Relaxed structures from a DFT study of SiH2I2 adsorbed on Si(100)-(2×1), with one Cl on each dimer atom

They can include metastable forms and reference structures, such as a clean host or a free molecule. Learned potentials proposed many of the starting structures, and made any amorphous part.

A slab (Cl8H18I2Si57), relaxed in r2SCAN+rVV10 with the first 32 atoms held:
85
Lattice="10.8715 0 0 0 10.8715 0 0 0 32" pbc="T T F"
H 0.805 0.805 5.004
H 6.24 0.804 5
H 1.913 1.913 5.004
H 7.35 1.914 5
H 3.523 3.523 5.004
H 8.958 3.522 5
H 4.63 4.63 5.004
H 10.068 4.632 5
H 0.804 6.24 5
H 6.241 6.241 5.004
H 7.348 7.348 5.004
H 1.914 7.35 5
H 3.522 8.958 5
H 8.959 8.959 5.004
H 4.632 10.068 5
H 10.066 10.066 5.004
Si 0 0 5.927
Si 5.436 0 5.927
Si 2.718 2.718 5.927
Si 8.154 2.718 5.927
Si 0 5.436 5.927
Si 5.436 5.436 5.927
Si 2.718 8.154 5.927
Si 8.154 8.154 5.927
Si 4.077 1.359 7.286
Si 9.513 1.359 7.286
Si 1.359 4.077 7.286
Si 6.795 4.077 7.286
Si 4.077 6.795 7.286
Si 9.513 6.795 7.286
Si 1.359 9.513 7.286
Si 6.795 9.513 7.286
Si 8.133 0.022 8.644
Si 5.458 2.696 8.642
Si 10.85 2.74 8.643
Si 8.176 5.414 8.641
Si 2.696 5.458 8.643
Si 0.021 8.133 8.643
Si 5.414 8.176 8.643
Si 2.74 10.85 8.641
Si 1.358 1.356 9.921
Si 4.077 4.075 9.921
Si 6.798 6.795 9.921
Si 9.513 9.513 9.926
Si 6.795 1.36 10.079
Si 9.51 4.077 10.077
Si 1.358 6.796 10.076
Si 4.077 9.515 10.077
Si 0.001 0.001 11.248
Si 2.719 2.713 11.24
Si 5.439 5.435 11.239
Si 8.155 8.153 11.248
Si 5.435 0.002 11.476
Si 8.153 2.718 11.477
Si 10.868 5.437 11.472
Si 2.716 8.158 11.471
Si 9.579 1.295 12.73
Si 4.011 1.426 12.729
Si 1.42 4.006 12.711
Si 6.727 4.144 12.727
Si 4.144 6.733 12.711
Si 9.448 6.861 12.731
Si 6.86 9.448 12.726
Si 1.294 9.579 12.73
Si 2.216 0.504 13.945
Si 0.506 2.217 13.942
Si 4.924 3.231 13.939
Si 3.212 4.939 13.913
Si 7.646 5.942 13.94
Si 5.935 7.651 13.935
Si 10.369 8.658 13.945
Si 8.656 10.369 13.941
Cl 2.662 5.473 15.823
Cl 2.713 0.008 15.881
Cl 0.02 2.723 15.877
Cl 5.402 2.751 15.884
Cl 8.133 5.449 15.881
Cl 5.421 8.142 15.868
Cl 10.867 8.167 15.882
Cl 8.152 10.869 15.874
H 5.216 5.515 17.825
I 3.022 7.557 19.024
Si 4.426 5.559 19.071
I 3.104 3.516 19.227
H 5.287 5.641 20.267

A slab (Cl8H18I2Si57), relaxed in r2SCAN+rVV10 with the first 32 atoms held:
85
Lattice="10.8715 0 0 0 10.8715 0 0 0 32" pbc="T T F"
H 0.805 0.805 5.004
H 6.24 0.804 5
H 1.913 1.913 5.004
H 7.35 1.914 5
H 3.523 3.523 5.004
H 8.958 3.522 5
H 4.63 4.63 5.004
H 10.068 4.632 5
H 0.804 6.24 5
H 6.241 6.241 5.004
H 7.348 7.348 5.004
H 1.914 7.35 5
H 3.522 8.958 5
H 8.959 8.959 5.004
H 4.632 10.068 5
H 10.066 10.066 5.004
Si 0 0 5.927
Si 5.436 0 5.927
Si 2.718 2.718 5.927
Si 8.154 2.718 5.927
Si 0 5.436 5.927
Si 5.436 5.436 5.927
Si 2.718 8.154 5.927
Si 8.154 8.154 5.927
Si 4.077 1.359 7.286
Si 9.513 1.359 7.286
Si 1.359 4.077 7.286
Si 6.795 4.077 7.286
Si 4.077 6.795 7.286
Si 9.513 6.795 7.286
Si 1.359 9.513 7.286
Si 6.795 9.513 7.286
Si 8.132 0.022 8.643
Si 5.458 2.696 8.641
Si 10.85 2.74 8.643
Si 8.175 5.415 8.643
Si 2.696 5.458 8.643
Si 0.022 8.132 8.641
Si 5.415 8.175 8.644
Si 2.74 10.849 8.642
Si 1.361 1.359 9.921
Si 4.08 4.078 9.921
Si 6.795 6.794 9.925
Si 9.512 9.51 9.921
Si 6.792 1.359 10.077
Si 9.512 4.078 10.076
Si 1.359 6.798 10.077
Si 4.077 9.512 10.079
Si 2.723 2.717 11.24
Si 5.436 5.435 11.248
Si 8.155 8.153 11.247
Si 0.001 10.869 11.24
Si 5.434 0.001 11.476
Si 8.15 2.72 11.471
Si -0.001 5.44 11.472
Si 2.718 8.154 11.477
Si 9.575 1.292 12.712
Si 4.01 1.425 12.729
Si 1.43 4.016 12.711
Si 6.729 4.142 12.73
Si 4.141 6.728 12.73
Si 9.447 6.86 12.731
Si 6.859 9.447 12.726
Si 1.293 9.58 12.727
Si 2.206 0.512 13.939
Si 0.497 2.224 13.914
Si 4.932 3.22 13.945
Si 3.22 4.93 13.942
Si 7.65 5.939 13.946
Si 5.939 7.651 13.941
Si 10.366 8.661 13.94
Si 8.656 10.372 13.934
Cl 10.837 2.772 15.825
Cl 2.686 0.033 15.884
Cl 8.165 0.014 15.867
Cl 5.428 2.721 15.881
Cl 2.714 5.415 15.878
Cl 8.141 5.44 15.882
Cl 5.439 8.155 15.874
Cl 10.859 8.174 15.881
H 10.783 0.207 17.812
I 8.737 2.389 19.026
Si 10.735 0.984 19.066
I 1.905 2.304 19.243
H 10.648 0.11 20.252

A slab (Cl8H18I2Si57), relaxed in r2SCAN+rVV10 with the first 32 atoms held:
85
Lattice="10.8715 0 0 0 10.8715 0 0 0 32" pbc="T T F"
H 0.805 0.805 5.004
H 6.24 0.804 5
H 1.913 1.913 5.004
H 7.35 1.914 5
H 3.523 3.523 5.004
H 8.958 3.522 5
H 4.63 4.63 5.004
H 10.068 4.632 5
H 0.804 6.24 5
H 6.241 6.241 5.004
H 7.348 7.348 5.004
H 1.914 7.35 5
H 3.522 8.958 5
H 8.959 8.959 5.004
H 4.632 10.068 5
H 10.066 10.066 5.004
Si 0 0 5.927
Si 5.436 0 5.927
Si 2.718 2.718 5.927
Si 8.154 2.718 5.927
Si 0 5.436 5.927
Si 5.436 5.436 5.927
Si 2.718 8.154 5.927
Si 8.154 8.154 5.927
Si 4.077 1.359 7.286
Si 9.513 1.359 7.286
Si 1.359 4.077 7.286
Si 6.795 4.077 7.286
Si 4.077 6.795 7.286
Si 9.513 6.795 7.286
Si 1.359 9.513 7.286
Si 6.795 9.513 7.286
Si 8.132 0.023 8.643
Si 5.458 2.697 8.642
Si 10.849 2.74 8.643
Si 8.175 5.414 8.643
Si 2.697 5.458 8.643
Si 0.023 8.132 8.642
Si 5.415 8.175 8.643
Si 2.74 10.849 8.642
Si 1.357 1.356 9.92
Si 4.077 4.077 9.922
Si 6.795 6.794 9.924
Si 9.514 9.513 9.921
Si 6.795 1.36 10.077
Si 9.511 4.077 10.078
Si 1.36 6.795 10.077
Si 4.077 9.511 10.078
Si 0 -0.001 11.245
Si 2.716 2.715 11.238
Si 5.435 5.435 11.247
Si 8.156 8.155 11.241
Si 5.436 0 11.473
Si 8.153 2.718 11.477
Si 0 5.436 11.473
Si 2.718 8.153 11.476
Si 9.578 1.293 12.726
Si 4.007 1.424 12.719
Si 1.424 4.007 12.718
Si 6.729 4.144 12.73
Si 4.144 6.729 12.729
Si 9.448 6.862 12.723
Si 6.864 9.448 12.72
Si 1.293 9.577 12.726
Si 2.214 0.503 13.94
Si 0.503 2.214 13.939
Si 4.93 3.215 13.938
Si 3.215 4.93 13.937
Si 7.654 5.942 13.94
Si 5.942 7.656 13.937
Si 10.368 8.657 13.941
Si 8.658 10.367 13.94
Cl 2.709 0.007 15.875
Cl 5.446 2.645 15.852
Cl 0.007 2.711 15.873
Cl 2.641 5.447 15.85
Cl 8.18 5.441 15.866
Cl 5.436 8.189 15.86
Cl 10.86 8.166 15.877
Cl 8.166 10.859 15.876
H 5.45 5.474 17.096
H 4.085 4.046 18.549
Si 5.07 5.142 18.477
I 4.065 7.132 19.467
I 7.093 4.432 19.639

A slab (Cl8H18I2Si57), relaxed in r2SCAN+rVV10 with the first 32 atoms held:
85
Lattice="10.8715 0 0 0 10.8715 0 0 0 32" pbc="T T F"
H 0.805 0.805 5.004
H 6.24 0.804 5
H 1.913 1.913 5.004
H 7.35 1.914 5
H 3.523 3.523 5.004
H 8.958 3.522 5
H 4.63 4.63 5.004
H 10.068 4.632 5
H 0.804 6.24 5
H 6.241 6.241 5.004
H 7.348 7.348 5.004
H 1.914 7.35 5
H 3.522 8.958 5
H 8.959 8.959 5.004
H 4.632 10.068 5
H 10.066 10.066 5.004
Si 0 0 5.927
Si 5.436 0 5.927
Si 2.718 2.718 5.927
Si 8.154 2.718 5.927
Si 0 5.436 5.927
Si 5.436 5.436 5.927
Si 2.718 8.154 5.927
Si 8.154 8.154 5.927
Si 4.077 1.359 7.286
Si 9.513 1.359 7.286
Si 1.359 4.077 7.286
Si 6.795 4.077 7.286
Si 4.077 6.795 7.286
Si 9.513 6.795 7.286
Si 1.359 9.513 7.286
Si 6.795 9.513 7.286
Si 8.133 0.021 8.644
Si 5.46 2.694 8.642
Si 10.85 2.74 8.643
Si 8.175 5.414 8.641
Si 2.695 5.458 8.641
Si 0.019 8.135 8.644
Si 5.414 8.177 8.644
Si 2.741 10.85 8.641
Si 1.362 1.359 9.92
Si 4.077 4.075 9.916
Si 6.796 6.794 9.921
Si 9.511 9.514 9.929
Si 6.796 1.356 10.08
Si 9.508 4.076 10.077
Si 1.358 6.797 10.075
Si 4.08 9.517 10.078
Si 0.002 0.006 11.245
Si 2.722 2.716 11.241
Si 5.434 5.432 11.236
Si 8.149 8.153 11.249
Si 5.439 0.001 11.484
Si 8.152 2.715 11.478
Si 10.867 5.438 11.468
Si 2.717 8.159 11.469
Si 9.584 1.297 12.731
Si 4.013 1.429 12.732
Si 1.421 4.013 12.708
Si 6.72 4.138 12.722
Si 4.144 6.733 12.708
Si 9.444 6.859 12.727
Si 6.861 9.443 12.739
Si 1.294 9.582 12.725
Si 2.216 0.505 13.941
Si 0.514 2.224 13.939
Si 4.91 3.243 13.942
Si 3.204 4.951 13.919
Si 7.649 5.926 13.934
Si 5.934 7.638 13.943
Si 10.372 8.654 13.938
Si 8.663 10.37 13.941
Cl 8.158 5.358 15.848
Cl 2.7 5.46 15.848
Cl 2.716 0.004 15.874
Cl 0.075 2.766 15.875
Cl 5.331 2.817 15.91
Cl 0.03 8.138 15.863
Cl 5.386 8.097 15.873
I 8.07 0.135 16.232
H 8.052 7.867 17.306
Si 8.285 8.07 18.741
H 9.48 8.889 19.021
Cl 8.537 6.235 19.61
I 6.338 9.213 19.665

A slab (Cl8H18I2Si57), relaxed in r2SCAN+rVV10 with the first 32 atoms held:
85
Lattice="10.8715 0 0 0 10.8715 0 0 0 32" pbc="T T F"
H 0.805 0.805 5.004
H 6.24 0.804 5
H 1.913 1.913 5.004
H 7.35 1.914 5
H 3.523 3.523 5.004
H 8.958 3.522 5
H 4.63 4.63 5.004
H 10.068 4.632 5
H 0.804 6.24 5
H 6.241 6.241 5.004
H 7.348 7.348 5.004
H 1.914 7.35 5
H 3.522 8.958 5
H 8.959 8.959 5.004
H 4.632 10.068 5
H 10.066 10.066 5.004
Si 0 0 5.927
Si 5.436 0 5.927
Si 2.718 2.718 5.927
Si 8.154 2.718 5.927
Si 0 5.436 5.927
Si 5.436 5.436 5.927
Si 2.718 8.154 5.927
Si 8.154 8.154 5.927
Si 4.077 1.359 7.286
Si 9.513 1.359 7.286
Si 1.359 4.077 7.286
Si 6.795 4.077 7.286
Si 4.077 6.795 7.286
Si 9.513 6.795 7.286
Si 1.359 9.513 7.286
Si 6.795 9.513 7.286
Si 8.132 0.022 8.642
Si 5.458 2.695 8.642
Si 10.849 2.74 8.642
Si 8.173 5.417 8.644
Si 2.697 5.458 8.642
Si 0.023 8.132 8.642
Si 5.415 8.175 8.644
Si 2.742 10.848 8.642
Si 1.36 1.357 9.918
Si 4.077 4.076 9.92
Si 6.793 6.796 9.929
Si 9.512 9.512 9.919
Si 6.792 1.356 10.077
Si 9.511 4.079 10.075
Si 1.363 6.798 10.077
Si 4.079 9.511 10.08
Si 2.719 2.715 11.239
Si 5.43 5.435 11.248
Si 8.155 8.159 11.248
Si 0.002 10.87 11.238
Si 8.149 2.719 11.467
Si -0.001 5.442 11.467
Si 2.722 8.153 11.48
Si 5.437 10.867 11.48
Si 9.575 1.294 12.709
Si 4.011 1.425 12.725
Si 1.424 4.015 12.709
Si 6.727 4.14 12.724
Si 4.145 6.729 12.738
Si 9.451 6.864 12.725
Si 6.862 9.445 12.738
Si 1.294 9.581 12.724
Si 2.199 0.52 13.926
Si 0.492 2.227 13.918
Si 4.929 3.221 13.938
Si 3.213 4.926 13.937
Si 7.659 5.931 13.934
Si 10.37 8.661 13.94
Si 8.665 10.377 13.937
Si 5.948 7.642 13.951
Cl 8.209 0.049 15.869
Cl 2.631 0.061 15.886
Cl -0.001 2.719 15.856
Cl 5.418 2.711 15.874
Cl 2.67 5.373 15.873
Cl 8.184 5.401 15.853
Cl 0 8.171 15.877
I 5.369 8.213 16.258
H 3.33 1.607 18.568
Cl 5.96 0.451 18.725
Si 4.053 0.659 19.434
I 2.889 9.388 19.392
H 4.124 1.115 20.834

A slab (Cl8H18I2Si57), relaxed in r2SCAN+rVV10 with the first 32 atoms held:
85
Lattice="10.8715 0 0 0 10.8715 0 0 0 32" pbc="T T F"
H 0.805 0.805 5.004
H 6.24 0.804 5
H 1.913 1.913 5.004
H 7.35 1.914 5
H 3.523 3.523 5.004
H 8.958 3.522 5
H 4.63 4.63 5.004
H 10.068 4.632 5
H 0.804 6.24 5
H 6.241 6.241 5.004
H 7.348 7.348 5.004
H 1.914 7.35 5
H 3.522 8.958 5
H 8.959 8.959 5.004
H 4.632 10.068 5
H 10.066 10.066 5.004
Si 0 0 5.927
Si 5.436 0 5.927
Si 2.718 2.718 5.927
Si 8.154 2.718 5.927
Si 0 5.436 5.927
Si 5.436 5.436 5.927
Si 2.718 8.154 5.927
Si 8.154 8.154 5.927
Si 4.077 1.359 7.286
Si 9.513 1.359 7.286
Si 1.359 4.077 7.286
Si 6.795 4.077 7.286
Si 4.077 6.795 7.286
Si 9.513 6.795 7.286
Si 1.359 9.513 7.286
Si 6.795 9.513 7.286
Si 8.132 0.022 8.642
Si 5.455 2.699 8.643
Si 10.85 2.74 8.643
Si 8.177 5.414 8.643
Si 2.696 5.458 8.643
Si 0.024 8.13 8.642
Si 5.415 8.175 8.643
Si 2.739 10.849 8.643
Si 1.359 1.359 9.922
Si 4.075 4.08 9.926
Si 6.796 6.795 9.922
Si 9.515 9.511 9.918
Si 6.793 1.361 10.073
Si 9.516 4.08 10.078
Si 1.36 6.794 10.08
Si 4.074 9.508 10.077
Si 2.713 2.721 11.246
Si 5.436 5.441 11.248
Si 8.159 8.153 11.241
Si 0 10.868 11.241
Si 5.432 0 11.465
Si 8.152 2.722 11.467
Si 0.003 5.438 11.482
Si 2.717 8.15 11.481
Si 9.574 1.295 12.711
Si 4.008 1.423 12.717
Si 1.426 4.012 12.738
Si 6.732 4.145 12.723
Si 4.141 6.726 12.738
Si 9.448 6.864 12.733
Si 6.859 9.449 12.708
Si 1.29 9.577 12.728
Si 2.21 0.508 13.93
Si 0.492 2.209 13.934
Si 4.943 3.208 13.932
Si 7.649 5.941 13.94
Si 5.946 7.659 13.932
Si 10.354 8.674 13.941
Si 8.643 10.379 13.927
Si 3.233 4.92 13.95
Cl 5.469 2.67 15.849
Cl 2.718 0.03 15.868
Cl 8.139 0.001 15.86
Cl 10.825 2.662 15.869
Cl 8.136 5.45 15.879
Cl 5.507 8.21 15.866
Cl 10.811 8.231 15.9
I 2.71 5.473 16.276
H 2.858 8.671 17.95
I 5.189 10.677 18.922
Si 3.679 8.784 19.171
Cl 4.722 7.04 19.401
H 2.86 8.998 20.378
